Relaxed surfaces of Hf2B3Mg (P-3m1)

Miller indices refer to the conventional cell with roughly a = 3.1 Å, c = 18.2 Å. A slab's termination, or an adsorbate's site, needn't be the most stable one. Unless it was free, the lattice is the bulk crystal's, which may come from another functional.

A (0001) slab (6 B, 4 Hf and 2 Mg atoms), relaxed in r2SCAN:
12
Lattice="3.1462 0 0 -1.5731 2.7247 0 0 0 30.5597" pbc="T T F"
Mg 1.573 0.908 7.466
Hf 0 0 10.112
B 1.573 0.908 11.798
B 0 1.816 11.789
Hf 0 0 13.533
B 1.573 0.908 15.283
B 0 1.816 15.277
Hf 0 0 17.026
B 1.573 0.908 18.771
B 0 1.816 18.762
Hf 0 0 20.448
Mg 0 1.816 23.094

A (11-20) slab (42 B, 28 Hf and 14 Mg atoms), relaxed in r2SCAN:
84
Lattice="5.4494 0 0 0 18.1855 0 0 0 24.4387" pbc="T T F"
Hf 5.443 4.88 7.397
Hf 0.006 13.306 7.397
Hf 5.447 1.677 7.47
B 1.826 3.436 7.54
B 3.6 3.437 7.539
Mg 1.784 7.776 7.519
Mg 3.666 10.409 7.519
B 1.849 14.749 7.539
B 3.623 14.749 7.54
Hf 0.002 16.508 7.47
B 3.588 0.003 7.569
B 1.861 18.183 7.569
Hf 2.72 1.73 9.05
Hf 2.704 5.113 9.014
Mg 4.568 7.711 8.951
Mg 0.882 10.475 8.951
Hf 2.746 13.073 9.014
Hf 2.729 16.455 9.05
B 0.9 -0.001 9.073
B 4.549 0.001 9.073
B 0.89 3.424 9.07
B 4.536 3.421 9.067
B 0.913 14.765 9.067
B 4.559 14.761 9.07
B 1.807 3.471 10.645
B 3.624 3.478 10.644
Hf 5.441 5.139 10.618
Mg 1.834 7.786 10.636
Mg 3.615 10.4 10.636
Hf 0.009 13.047 10.618
B 1.826 14.708 10.644
B 3.642 14.715 10.645
B 1.814 -0.001 10.653
B 3.636 0.001 10.653
Hf 5.444 1.734 10.661
Hf 0.005 16.452 10.661
B 0.912 0.001 12.219
B 4.537 -0.001 12.219
Hf 2.72 1.749 12.219
B 0.903 3.48 12.219
B 4.531 3.474 12.219
Hf 2.715 5.165 12.219
Mg 4.578 7.75 12.219
Mg 0.871 10.436 12.219
Hf 2.735 13.02 12.219
B 0.919 14.711 12.219
B 4.547 14.706 12.219
Hf 2.73 16.437 12.219
B 1.814 -0.001 13.786
B 3.636 0.001 13.786
Hf 5.444 1.734 13.778
B 1.807 3.471 13.794
B 3.624 3.478 13.795
Hf 5.441 5.139 13.82
Mg 1.834 7.786 13.802
Mg 3.615 10.4 13.802
Hf 0.009 13.047 13.82
B 1.826 14.708 13.795
B 3.642 14.715 13.794
Hf 0.005 16.452 13.778
B 0.9 -0.001 15.366
B 4.549 0.001 15.366
Hf 2.72 1.73 15.389
B 0.89 3.424 15.369
B 4.536 3.421 15.371
Hf 2.704 5.113 15.424
Hf 2.746 13.073 15.424
B 0.913 14.765 15.371
B 4.559 14.761 15.369
Hf 2.729 16.455 15.389
Mg 4.568 7.711 15.488
Mg 0.882 10.475 15.488
B 3.588 0.003 16.869
B 1.826 3.436 16.899
B 3.6 3.437 16.9
Mg 1.784 7.776 16.92
Mg 3.666 10.409 16.92
B 1.849 14.749 16.9
B 3.623 14.749 16.899
B 1.861 18.183 16.869
Hf 5.447 1.677 16.969
Hf 5.443 4.88 17.041
Hf 0.006 13.306 17.041
Hf 0.002 16.508 16.969

A (01-13) slab (30 B, 20 Hf and 10 Mg atoms), relaxed in r2SCAN with the first 22 atoms held:
60
Lattice="3.1462 0 0 -1.5731 19.9381 0 0 0 27.313" pbc="T T F"
Hf 0 19.463 11.417
B 0 1.489 11.53
B 1.573 1.863 12.357
Hf 0 3.826 12.47
B 1.573 5.78 12.588
Hf 0 16.343 12.819
B 1.573 18.248 12.958
Mg 1.573 13.587 13.062
Mg 0 10.82 13.31
B 0 6.158 13.414
Hf 1.573 8.063 13.553
B 0 18.626 13.784
Hf 0 0.642 13.902
B 1.573 2.606 14.015
B 0 2.98 14.843
Hf 1.573 4.944 14.956
B 0 6.897 15.073
Hf 1.573 17.461 15.304
B 0 19.365 15.444
Mg 0 14.704 15.547
Mg 1.573 11.937 15.795
B 1.573 7.275 15.899
Hf 0 1.63 7.588
B 1.573 3.413 7.725
Hf 0 14.289 7.769
Mg 1.573 11.401 7.872
B 1.573 15.972 8.085
Mg 0 8.524 8.204
B 0 3.866 8.379
Hf 1.573 5.725 8.589
B 0 16.437 8.771
B 1.573 0.37 9.04
Hf 1.573 18.34 8.961
B 0 0.744 9.86
Hf 1.573 2.671 10.028
B 0 4.626 10.102
Hf 1.573 15.22 10.334
Mg 0 12.476 10.434
B 0 17.126 10.473
Mg 1.573 9.703 10.731
B 1.573 5.02 10.919
Hf 0 6.92 11.024
B 1.573 17.519 11.278
Hf 0 9.2 15.988
Hf 1.573 1.762 16.345
B 1.573 19.746 16.257
B 0 3.709 16.523
B 1.573 4.074 17.357
Hf 0 6.089 17.468
B 1.573 8.046 17.543
Hf 0 18.616 17.757
B 0 0.522 17.974
Mg 1.573 15.837 18.109
B 0 8.502 18.243
Mg 0 13.006 18.382
B 1.573 0.959 18.629
Hf 1.573 10.163 18.557
Hf 0 2.76 18.848
B 1.573 4.807 19.095
B 0 5 19.553

A (11-23) slab (42 B, 28 Hf and 14 Mg atoms), relaxed in r2SCAN:
84
Lattice="5.4494 0 0 2.7247 18.7878 0 0 0 26.7313" pbc="T T F"
Hf 5.477 12.836 7.551
B 3.615 14.173 8.003
B 7.29 14.187 8.007
Mg 6.291 9.742 8.437
Hf 5.448 15.918 8.363
B 7.31 17.525 8.85
B 3.589 17.526 8.852
Hf 2.725 0.395 9.15
Hf 2.731 12.214 9.06
Mg 1.764 6.797 9.209
B 4.55 13.847 9.499
B 6.354 13.854 9.503
B 0.884 2.08 9.639
B 4.561 2.092 9.638
Hf 2.71 3.54 9.819
Mg 3.571 9.265 9.875
Hf 2.728 15.491 9.875
B 4.55 17.171 10.312
B 6.35 17.17 10.311
Mg 4.486 6.294 10.563
Hf 5.438 11.808 10.588
Hf 5.449 0.07 10.697
B 3.63 13.419 11.015
B 7.264 13.417 11.015
B 1.823 1.71 11.119
B 3.625 1.717 11.119
Hf 5.449 15.106 11.441
Hf 5.451 3.361 11.472
Mg 6.271 8.847 11.478
B 3.636 16.793 11.846
B 7.263 16.791 11.845
Mg 1.865 5.859 12.111
Hf 2.709 11.391 12.137
Hf 5.45 18.477 12.263
B 4.534 13.032 12.541
B 6.356 13.036 12.541
B 0.911 1.385 12.66
B 4.544 1.381 12.659
Hf 2.735 3.012 13.041
Mg 3.568 8.46 13.001
Hf 2.724 14.718 12.951
B 4.537 16.416 13.366
B 6.362 16.417 13.365
Mg 4.606 5.586 13.73
Hf 5.439 11.034 13.69
Hf 2.726 18.116 13.78
B 3.63 12.665 14.072
B 7.264 12.661 14.071
B 1.818 1.01 14.191
B 3.64 1.014 14.191
Hf 5.448 14.357 14.468
Hf 5.465 2.655 14.594
Mg 6.31 8.187 14.62
B 3.635 16.043 14.886
B 7.263 16.041 14.886
Mg 1.903 5.199 15.253
Hf 2.723 10.685 15.259
Hf 5.45 17.727 15.29
B 4.549 12.329 15.613
B 6.351 12.336 15.612
B 0.91 0.629 15.716
B 4.545 0.627 15.717
Hf 2.725 13.976 16.034
Hf 2.736 2.238 16.143
Mg 3.689 7.752 16.169
B 4.549 15.664 16.421
B 6.348 15.662 16.42
Mg 4.604 4.781 16.856
Hf 5.464 10.506 16.912
Hf 2.722 17.343 16.857
B 1.84 11.966 17.092
B 3.613 11.954 17.093
B 1.82 0.192 17.228
B 3.624 0.199 17.232
Mg 6.41 7.249 17.522
Hf 5.449 13.651 17.581
Hf 5.443 1.832 17.671
B 3.589 15.309 17.882
B 7.31 15.308 17.879
Mg 1.883 4.304 18.294
Hf 5.45 16.915 18.369
B 3.609 18.647 18.724
B 7.283 18.661 18.728
Hf 2.697 1.21 19.18

A (10-13) slab (30 B, 20 Hf and 10 Mg atoms), relaxed in r2SCAN:
60
Lattice="3.1462 0 0 1.5731 19.9381 0 0 0 28.1607" pbc="T T F"
Hf 3.146 4.478 7.458
B 1.573 2.845 7.813
B 3.146 2.39 8.511
Hf 1.573 0.459 8.657
Mg 1.573 9.865 8.849
B 1.573 18.601 8.847
Mg 1.573 6.699 9.175
B 3.146 18.13 9.505
Hf 1.573 16.181 9.666
B 3.146 14.373 9.832
Hf 1.573 3.619 10.056
B 3.146 1.688 10.185
B 1.573 13.886 10.474
Hf 3.146 12.008 10.613
B 1.573 1.318 11.008
Mg 3.146 8.744 11.213
B 3.146 17.36 11.201
Hf 1.573 19.318 11.173
Mg 3.146 5.644 11.887
B 1.573 16.97 12.016
B 1.573 13.086 12.17
Hf 3.146 15.036 12.15
Hf 3.146 2.47 12.552
B 1.573 0.585 12.693
B 3.146 12.69 12.976
Hf 1.573 10.784 13.096
B 3.146 0.209 13.517
Hf 3.146 18.186 13.601
B 1.573 16.224 13.676
Mg 1.573 7.633 13.758
Mg 1.573 4.485 14.403
B 3.146 15.832 14.485
B 3.146 11.91 14.644
Hf 1.573 13.87 14.56
Hf 1.573 1.335 15.064
B 1.573 19.366 15.185
B 1.573 11.534 15.468
Hf 3.146 9.648 15.608
Hf 1.573 17.021 16.011
B 3.146 18.97 15.991
B 3.146 15.087 16.145
Mg 3.146 6.475 16.273
Mg 3.146 3.374 16.948
Hf 3.146 12.739 16.987
B 1.573 14.697 16.96
B 1.573 10.801 17.153
Hf 3.146 0.111 17.548
B 3.146 18.171 17.687
B 3.146 10.43 17.976
Hf 1.573 8.5 18.105
B 1.573 17.684 18.329
Hf 3.146 15.876 18.494
B 1.573 13.926 18.656
Mg 1.573 5.42 18.986
Mg 1.573 2.254 19.312
B 3.146 13.456 19.314
Hf 1.573 11.66 19.503
B 3.146 9.729 19.65
B 1.573 9.273 20.347
Hf 3.146 7.641 20.703

A (11-22) slab (42 B, 28 Hf and 14 Mg atoms), relaxed in r2SCAN with the first 33 atoms held:
84
Lattice="5.4494 0 0 0 18.4556 0 0 0 26.5074" pbc="T T F"
Hf 0 15.663 11.183
Mg 4.541 6.861 11.257
B 1.816 17.382 11.481
B 3.633 17.384 11.481
Mg 0.908 9.449 11.705
Hf 0 0.648 11.778
B 1.816 2.356 12.074
B 3.633 2.362 12.075
Hf 2.725 12.025 12.15
Hf 0 4.017 12.361
B 0.908 13.686 12.438
B 4.541 13.68 12.437
Hf 2.725 15.394 12.733
Mg 1.816 6.593 12.807
B 0.908 17.116 13.031
B 4.541 17.114 13.031
Hf 2.725 0.379 13.329
Mg 3.633 9.181 13.255
B 0.908 2.094 13.625
B 4.541 2.088 13.624
Hf 0 11.756 13.7
Hf 2.725 3.749 13.912
B 1.816 13.412 13.987
B 3.633 13.418 13.988
Hf 0 15.126 14.283
Mg 4.541 6.325 14.357
B 1.816 16.846 14.581
B 3.633 16.847 14.581
Mg 0.908 8.912 14.805
Hf 0 0.111 14.879
B 1.816 1.82 15.174
B 3.633 1.825 15.175
Hf 2.725 11.488 15.25
Hf 0.035 13.126 7.478
B 1.846 14.512 7.832
B 3.621 14.497 7.83
Hf 0.002 16.27 8.066
B 1.863 17.911 8.446
B 3.587 17.914 8.449
Hf 0.001 1.139 8.642
Mg 0.902 10.084 8.611
B 1.829 2.861 9.013
B 3.606 2.861 9.012
Hf 2.74 12.614 9.025
Hf 5.445 4.312 9.126
B 0.912 14.286 9.346
B 4.555 14.279 9.343
Hf 2.73 15.949 9.602
Mg 1.819 7.135 9.659
B 0.901 17.655 9.926
B 4.551 17.657 9.926
Mg 3.636 9.729 10.08
Hf 2.724 0.915 10.2
B 0.895 2.587 10.517
B 4.543 2.583 10.515
Hf -0.001 12.322 10.577
Hf 2.712 4.257 10.753
B 1.82 13.961 10.886
B 3.636 13.963 10.886
Hf 0.003 3.455 15.486
B 0.905 13.179 15.541
B 4.549 13.172 15.541
Mg 1.857 6.043 15.908
Hf 2.726 14.849 15.857
B 0.9 16.567 16.136
B 4.55 16.567 16.136
Mg 3.663 8.642 16.483
Hf 2.725 18.272 16.453
B 0.9 1.496 16.722
B 4.544 1.493 16.724
Hf 0.014 11.426 16.941
B 1.847 12.893 17.029
B 3.609 12.881 17.031
Hf 2.715 3.146 17.06
Hf 0 14.621 17.419
Mg 4.581 5.682 17.585
B 1.863 16.304 17.612
B 3.588 16.306 17.612
Mg 0.872 8.28 17.872
Hf 0.001 17.95 18.002
B 1.836 1.241 18.232
B 3.608 1.24 18.231
Hf 0.001 2.644 18.62
Mg 1.812 5.474 18.95

A (11-25) slab (48 B, 32 Hf and 16 Mg atoms), relaxed in r2SCAN:
96
Lattice="5.4494 0 0 2.7247 19.8136 0 0 0 26.6085" pbc="T T F"
Hf 5.445 1.514 7.583
Hf 2.756 14.101 7.697
Mg 3.584 10.883 8.072
B 1.821 3.039 8.178
B 3.611 3.033 8.177
Mg 4.5 7.793 8.41
B 6.341 15.344 8.362
B 4.567 15.359 8.371
B 3.566 19.264 8.378
B 7.33 19.264 8.378
Hf 5.429 4.51 8.602
Hf 2.721 0.903 8.924
Hf 2.725 17.003 8.959
Hf 5.455 13.24 9.085
Mg 6.309 10.174 9.42
B 0.89 2.504 9.615
B 4.546 2.495 9.613
Mg 1.746 7.105 9.682
B 4.534 18.55 9.657
B 6.364 18.552 9.658
B 3.638 14.774 9.792
B 7.27 14.767 9.786
Hf 2.719 4.063 10.156
Hf 5.452 16.344 10.413
Hf 5.449 0.344 10.479
Hf 2.717 12.592 10.524
Mg 3.559 9.514 10.913
B 1.822 1.929 11.067
B 3.624 1.934 11.067
B 3.632 17.932 11.131
B 7.268 17.931 11.132
Mg 4.552 6.454 11.188
B 4.541 14.109 11.205
B 6.357 14.111 11.206
Hf 5.45 3.492 11.694
Hf 5.449 19.527 11.833
Hf 2.725 15.712 11.906
Hf 5.439 11.918 11.978
Mg 6.3 8.871 12.384
B 0.913 1.338 12.531
B 4.539 1.334 12.529
B 3.631 13.481 12.644
B 7.264 13.476 12.644
B 4.541 17.309 12.574
B 6.359 17.311 12.575
Mg 1.847 5.901 12.719
Hf 2.734 2.883 13.171
Hf 5.449 15.088 13.322
Hf 2.725 18.918 13.286
Hf 2.715 11.311 13.437
Mg 3.603 8.292 13.889
B 1.818 0.712 13.964
B 3.635 0.717 13.965
B 3.633 16.698 14.034
B 7.265 16.696 14.034
B 4.536 12.856 14.077
B 6.36 12.86 14.079
Mg 4.599 5.322 14.224
Hf 5.46 2.275 14.63
Hf 5.449 18.295 14.702
Hf 2.725 14.479 14.775
Hf 5.449 10.702 14.915
B 0.909 0.084 15.403
B 4.542 0.082 15.403
Mg 6.347 7.739 15.42
B 1.825 12.259 15.541
B 3.627 12.265 15.542
B 4.542 16.074 15.477
B 6.355 16.075 15.477
Mg 1.89 4.679 15.695
Hf 2.732 1.601 16.084
Hf 5.45 13.849 16.13
Hf 2.722 17.663 16.196
Hf 2.731 10.13 16.452
B 4.537 19.232 16.816
B 6.353 19.24 16.822
Mg 3.703 7.088 16.926
B 4.559 11.689 16.994
B 6.352 11.698 16.995
B 3.64 15.457 16.952
B 7.26 15.455 16.951
Mg 4.59 4.019 17.188
Hf 5.444 0.953 17.523
Hf 5.449 17.004 17.649
Hf 2.729 13.29 17.685
Hf 5.47 9.683 18.007
Mg 0.949 6.4 18.199
B 4.609 14.742 18.231
B 6.294 14.742 18.23
B 3.607 18.648 18.237
B 7.282 18.662 18.247
B 1.838 11.16 18.431
B 3.628 11.155 18.431
Mg 1.866 3.31 18.537
Hf 2.693 0.092 18.912
Hf 5.454 12.679 19.025

A (11-22) slab (42 B, 28 Hf and 14 Mg atoms), relaxed in r2SCAN with the first 34 atoms held:
84
Lattice="5.4494 0 0 0 18.4556 0 0 0 26.9531" pbc="T T F"
B 0.908 13.686 11.333
B 4.541 13.68 11.332
Hf 2.725 15.394 11.629
Mg 1.816 6.593 11.703
B 0.908 17.116 11.927
B 4.541 17.114 11.926
Hf 2.725 0.379 12.224
Mg 3.633 9.181 12.15
B 0.908 2.094 12.521
B 4.541 2.088 12.52
Hf 0 11.756 12.596
Hf 2.725 3.749 12.807
B 1.816 13.412 12.882
B 3.633 13.418 12.883
Hf 0 15.126 13.179
Mg 4.541 6.325 13.253
B 1.816 16.846 13.476
B 3.633 16.847 13.477
Mg 0.908 8.912 13.7
Hf 0 0.111 13.774
B 1.816 1.82 14.07
B 3.633 1.825 14.071
Hf 2.725 11.488 14.146
Hf 0 3.481 14.357
B 0.908 13.149 14.433
B 4.541 13.144 14.432
Hf 2.725 14.858 14.729
Mg 1.816 6.057 14.803
B 0.908 16.579 15.027
B 4.541 16.577 15.026
Mg 3.633 8.644 15.25
Hf 2.725 18.299 15.324
B 0.908 1.557 15.621
B 4.541 1.552 15.62
Mg 0.898 10.128 7.522
Hf 2.737 12.828 7.896
B 0.891 14.243 8.28
B 4.568 14.249 8.282
Hf 2.724 15.996 8.505
B 0.862 17.643 8.894
B 4.587 17.64 8.893
Mg 3.617 9.809 9.006
Hf 2.726 0.869 9.086
B 0.882 2.594 9.458
B 4.554 2.594 9.459
Hf 0.011 12.336 9.469
Hf 2.722 4.044 9.572
B 1.827 13.998 9.785
B 3.632 14.003 9.786
Mg 4.559 6.884 10.063
Hf 0.002 15.679 10.054
B 1.825 17.386 10.371
B 3.624 17.383 10.37
Hf 5.448 0.647 10.647
Mg 0.907 9.438 10.591
B 1.818 2.314 10.961
B 3.62 2.318 10.963
Hf 2.721 12.046 11.037
Hf 5.435 3.99 11.199
Hf 0.015 11.247 15.754
Hf 2.728 3.191 15.916
B 1.829 12.92 15.99
B 3.631 12.923 15.993
Hf 0.001 14.591 16.306
Mg 4.542 5.799 16.362
B 1.825 16.31 16.583
B 3.624 16.307 16.582
Mg 0.89 8.353 16.89
Hf 5.448 18.014 16.899
B 1.817 1.234 17.167
B 3.623 1.239 17.168
Hf 2.727 11.194 17.381
Hf 5.438 2.902 17.484
B 0.895 12.643 17.494
B 4.567 12.643 17.495
Mg 1.833 5.428 17.947
Hf 2.724 14.368 17.867
B 0.863 16.053 18.06
B 4.587 16.05 18.059
Hf 2.726 17.697 18.448
B 0.881 0.989 18.671
B 4.558 0.995 18.673
Hf 2.713 2.409 19.057
Mg 4.552 5.109 19.431

A (11-26) slab (48 B, 32 Hf and 16 Mg atoms), relaxed in r2SCAN:
96
Lattice="5.4494 0 0 0 20.489 0 0 0 29.5332" pbc="T T F"
Hf 0.026 11.89 7.565
Mg 0.708 8.749 7.704
B 3.612 13.059 8.343
B 1.842 13.07 8.352
Hf 2.733 10.911 8.889
Mg 3.479 7.846 9.073
Hf 5.448 14.672 9.096
B 0.906 12.385 9.719
B 4.55 12.378 9.713
B 1.858 16.097 9.939
B 3.592 16.1 9.941
Hf 5.433 10.135 10.266
Mg 0.764 7.041 10.465
Hf 2.727 13.887 10.474
Hf 0.001 17.63 10.611
B 1.814 11.596 11.078
B 3.629 11.599 11.079
B 0.902 15.409 11.281
B 4.55 15.41 11.282
B 1.839 19.162 11.474
B 3.61 19.152 11.473
Hf 2.711 9.348 11.696
Mg 3.519 6.288 11.912
Hf 0 13.139 11.902
Hf 5.441 0.047 11.977
Mg 4.599 3.381 12.039
Hf 2.725 16.952 12.048
B 0.904 10.861 12.468
B 4.537 10.855 12.467
B 1.815 14.682 12.682
B 3.635 14.684 12.684
B 0.901 18.462 12.831
B 4.549 18.454 12.827
Hf 5.439 8.637 13.105
Mg 1.869 2.605 13.288
Hf 2.723 12.402 13.276
Mg 0.822 5.612 13.355
Hf 0.001 16.222 13.484
Hf 2.726 19.982 13.542
B 1.813 10.137 13.865
B 3.63 10.141 13.868
B 0.911 13.964 14.075
B 4.538 13.962 14.074
B 1.819 17.78 14.255
B 3.633 17.786 14.258
Hf 2.721 7.939 14.546
Mg 4.647 1.803 14.691
Hf 5.448 11.691 14.656
Mg 3.527 4.917 14.842
Hf 2.726 15.518 14.877
Hf 0.003 19.27 14.987
B 0.906 9.429 15.278
B 4.541 9.423 15.275
B 1.814 13.245 15.458
B 3.636 13.247 15.459
B 0.912 17.072 15.668
B 4.544 17.068 15.665
Hf 5.448 7.227 15.991
Hf 2.724 10.987 16.049
Mg 1.902 1.108 16.178
Mg 0.856 4.115 16.245
Hf 0.001 14.807 16.258
Hf 2.735 18.572 16.429
B 1.824 8.747 16.702
B 3.625 8.755 16.706
B 4.539 12.525 16.849
B 0.91 12.527 16.851
B 1.82 16.348 17.065
B 3.637 16.354 17.067
Mg 3.575 3.339 17.494
Hf 0 10.256 17.485
Mg 4.655 0.432 17.621
Hf 2.733 6.673 17.556
Hf 2.725 14.07 17.631
Hf 0.014 17.861 17.837
B 0.886 8.047 18.059
B 4.564 8.057 18.06
B 1.823 11.799 18.252
B 3.624 11.799 18.251
B 0.911 15.613 18.455
B 4.545 15.61 18.454
Hf 2.723 9.579 18.922
Hf 5.447 13.322 19.059
Mg 1.96 20.168 19.068
Hf 2.741 17.074 19.267
B 0.866 11.112 19.594
B 4.582 11.109 19.592
B 1.819 14.824 19.815
B 3.625 14.831 19.82
Hf 2.726 12.537 20.437
Mg 4.695 19.363 20.461
Hf 5.442 16.298 20.644
B 0.883 14.139 21.181
B 4.562 14.15 21.19
Mg 2.017 18.46 21.829
Hf 2.699 15.319 21.968
